Relaxed structures from a DFT study of Cd on Ir's site at the coherent twin boundary on (111) in Ir (Fm-3m)

They can include metastable forms and reference structures, such as a clean host or a free molecule. Learned potentials proposed many of the starting structures, and made any amorphous part.

A guest at one site (CdIr191), relaxed in r2SCAN:
192
Lattice="8.1569 -4.7094 0 0 9.4187 0 0 0 35.5277" pbc="T T T"
Ir 4.078 -2.355 -0.003
Ir 6.777 -2.319 -0.003
Cd 0 0 -0.003
Ir 2.761 0 -0.003
Ir 5.438 0 -0.003
Ir 6.777 2.319 -0.003
Ir 1.38 2.391 -0.003
Ir 4.078 2.355 -0.003
Ir 0 4.709 -0.003
Ir 2.719 4.709 -0.003
Ir 5.396 4.709 -0.003
Ir 1.38 7.028 -0.003
Ir 5.449 -3.146 2.211
Ir 4.08 -0.787 2.222
Ir 6.798 -0.783 2.222
Ir 2.708 1.563 2.211
Ir 5.436 1.57 2.222
Ir 1.358 3.927 2.222
Ir 4.077 3.922 2.222
Ir 0 6.292 2.211
Ir 2.721 6.279 2.222
Ir 1.385 -0.799 2.264
Ir 0 1.599 2.264
Ir 6.772 3.91 2.264
Ir 6.797 -3.924 4.45
Ir 5.442 -1.57 4.446
Ir 1.36 0.785 4.45
Ir 4.076 0.781 4.446
Ir 6.795 0.789 4.446
Ir 2.715 3.139 4.446
Ir 1.361 5.498 4.446
Ir 4.081 5.491 4.446
Ir 0 7.848 4.45
Ir 2.725 -1.573 4.46
Ir 0 3.147 4.46
Ir 5.432 3.136 4.46
Ir 4.076 -2.353 6.65
Ir 4.081 2.356 6.65
Ir 0 4.707 6.65
Ir 6.796 -2.355 6.661
Ir 0 0 6.654
Ir 2.719 0.001 6.661
Ir 5.438 0 6.656
Ir 1.361 2.354 6.661
Ir 6.798 2.354 6.661
Ir 2.719 4.709 6.656
Ir 5.438 4.71 6.661
Ir 1.359 7.063 6.661
Ir 5.44 -3.141 8.884
Ir 1.36 -0.785 8.884
Ir 4.079 -0.785 8.885
Ir 6.797 -0.784 8.885
Ir 0 1.57 8.884
Ir 2.717 1.569 8.884
Ir 5.437 1.569 8.885
Ir 1.359 3.925 8.885
Ir 4.078 3.924 8.885
Ir 6.797 3.924 8.884
Ir 0 6.281 8.884
Ir 2.72 6.279 8.885
Ir 4.079 -2.355 11.111
Ir 6.798 -2.354 11.113
Ir 0 0 11.113
Ir 2.719 -0.001 11.113
Ir 5.438 0 11.111
Ir 1.359 2.355 11.113
Ir 4.078 2.354 11.111
Ir 6.796 2.355 11.113
Ir 0 4.71 11.111
Ir 2.719 4.709 11.111
Ir 5.438 4.708 11.113
Ir 1.36 7.064 11.113
Ir 6.797 -3.925 13.32
Ir 2.719 -1.57 13.32
Ir 5.437 -1.57 13.32
Ir 1.359 0.785 13.32
Ir 4.079 0.785 13.32
Ir 6.798 0.784 13.32
Ir 0 3.14 13.32
Ir 2.719 3.14 13.32
Ir 5.437 3.139 13.32
Ir 1.359 5.494 13.32
Ir 4.078 5.495 13.32
Ir 0 7.849 13.32
Ir 5.438 -3.14 15.542
Ir 1.36 -0.785 15.542
Ir 4.078 -0.785 15.542
Ir 6.798 -0.785 15.542
Ir 0 1.57 15.542
Ir 2.719 1.57 15.542
Ir 5.438 1.57 15.542
Ir 1.359 3.924 15.542
Ir 4.079 3.924 15.542
Ir 6.797 3.924 15.542
Ir 0 6.28 15.542
Ir 2.719 6.279 15.542
Ir 4.078 -2.355 17.76
Ir 6.797 -2.355 17.76
Ir 0 0 17.76
Ir 2.719 0 17.76
Ir 5.438 0 17.76
Ir 1.36 2.355 17.76
Ir 4.078 2.355 17.76
Ir 6.797 2.355 17.76
Ir 0 4.709 17.76
Ir 2.719 4.709 17.76
Ir 5.438 4.709 17.76
Ir 1.36 7.064 17.76
Ir 6.797 -3.924 19.979
Ir 2.719 -1.57 19.979
Ir 5.438 -1.57 19.979
Ir 1.36 0.785 19.979
Ir 4.078 0.785 19.979
Ir 6.798 0.785 19.979
Ir 0 3.139 19.979
Ir 2.719 3.139 19.979
Ir 5.438 3.14 19.979
Ir 1.359 5.494 19.979
Ir 4.079 5.495 19.979
Ir 0 7.849 19.979
Ir 5.437 -3.139 22.201
Ir 1.359 -0.785 22.201
Ir 4.079 -0.785 22.201
Ir 6.798 -0.784 22.201
Ir 0 1.57 22.201
Ir 2.719 1.57 22.201
Ir 5.437 1.57 22.201
Ir 1.359 3.925 22.201
Ir 4.078 3.924 22.201
Ir 6.797 3.925 22.201
Ir 0 6.279 22.201
Ir 2.719 6.279 22.201
Ir 4.078 -2.354 24.41
Ir 6.796 -2.355 24.407
Ir 0 0 24.408
Ir 2.719 0.001 24.407
Ir 5.438 0 24.409
Ir 1.36 2.354 24.407
Ir 4.079 2.355 24.41
Ir 6.798 2.354 24.407
Ir 0 4.709 24.41
Ir 2.719 4.709 24.409
Ir 5.438 4.71 24.407
Ir 1.359 7.063 24.407
Ir 6.797 -3.924 26.637
Ir 2.717 -1.569 26.636
Ir 5.437 -1.569 26.635
Ir 1.36 0.785 26.637
Ir 4.079 0.785 26.635
Ir 6.797 0.784 26.635
Ir 0 3.138 26.636
Ir 2.72 3.14 26.635
Ir 5.44 3.141 26.636
Ir 1.359 5.493 26.635
Ir 4.078 5.495 26.635
Ir 0 7.849 26.637
Ir 4.081 -2.356 28.871
Ir 6.798 -2.354 28.86
Ir 0 0 28.866
Ir 2.719 -0.001 28.86
Ir 5.438 0 28.864
Ir 1.359 2.355 28.86
Ir 4.076 2.353 28.871
Ir 6.796 2.355 28.86
Ir 0 4.712 28.871
Ir 2.719 4.709 28.864
Ir 5.438 4.708 28.86
Ir 1.361 7.064 28.86
Ir 5.432 -3.136 31.061
Ir 1.36 -0.785 31.071
Ir 4.076 -0.781 31.075
Ir 6.795 -0.789 31.075
Ir 0 1.571 31.071
Ir 2.725 1.573 31.061
Ir 5.442 1.57 31.075
Ir 1.361 3.921 31.075
Ir 4.081 3.928 31.075
Ir 6.797 3.924 31.071
Ir 0 6.272 31.061
Ir 2.715 6.279 31.075
Ir 6.772 -3.91 33.256
Ir 2.708 -1.563 33.309
Ir 5.436 -1.57 33.299
Ir 1.385 0.799 33.256
Ir 4.08 0.787 33.299
Ir 6.798 0.783 33.299
Ir 0 3.127 33.309
Ir 2.721 3.14 33.299
Ir 5.449 3.146 33.309
Ir 1.358 5.492 33.299
Ir 4.077 5.496 33.299
Ir 0 7.82 33.256
